Trigonal YGeTe3 from first principles

This crystal was derived from ScSiTe3 (P-31m; itself a constructed crystal) by replacing Si by Ge, then replacing Sc by Y.

We optimised the atoms and lattice with plane-wave rVV10 in our DFT code, keeping the symmetry. We then ran rVV10+SOC (VASP) on the result. For comparison we relaxed it with the hybrid HSE06+D3(BJ) (our DFT code) and r2SCAN+D3(BJ) (our DFT code).

Computing times, on virtual CPUs of a shared AMD EPYC server
Method | k-points | One run
rVV10 (our DFT code) | 6×6×5 | 76 s on 1 CPU
rVV10+SOC (VASP) | 6×6×5 | not given
r2SCAN+D3(BJ) (our DFT code) | 6×6×5 | 56 s on 2 CPUs
HSE06+D3(BJ) (our DFT code) | 6×6×5 | 1.7 min on 12 CPUs
One run is the wall time to compute the 10-atom cell from scratch, at fixed geometry with those k-points, plus any analysis of its bands, orbitals and charges, which differs between methods.

HSE06+D3(BJ) (our DFT code): In tests on layered crystals, this functional made a layer's own lattice about 1% too small, and put the layers about 3% too close. The geometry comes from the rVV10 functional, which tends to make lattice constants too large, by up to about 3%.

Trigonal, P-31m (No. 162), with a = 7.397 Å, c = 7.231 Å
Ge 2e (0, 0, 0.171)
Y 2c (1/3, 2/3, 0)
Te 6k (0, 0.3436, 0.274)

Y has 6 Te at 3.13 Å.

Property | rVV10 | HSE06+D3(BJ) | rVV10+SOC | r2SCAN+D3(BJ)
Band gap (eV) | 0.45 | 0.88 | 0.24 | 0.89
Formation energy (eV/atom) | −0.718 | −0.878 | n/a | −0.887
Volume per atom (Å³) | 34.26 | 31.21 | n/a | 33.72
Harmonic-mean electron mass (m_e) | n/a | 0.391 | n/a | 0.444
Harmonic-mean hole mass (m_e) | n/a | 0.38 | n/a | 0.37
Highest TO phonon at Γ (cm⁻¹) | 265 | n/a | n/a | 293

In rVV10 the gap is indirect; the valence edge is mainly Te p; the conduction edge is mainly Y d and Te p.

At 0 K, rVV10 finds no imaginary vibration at the zone centre.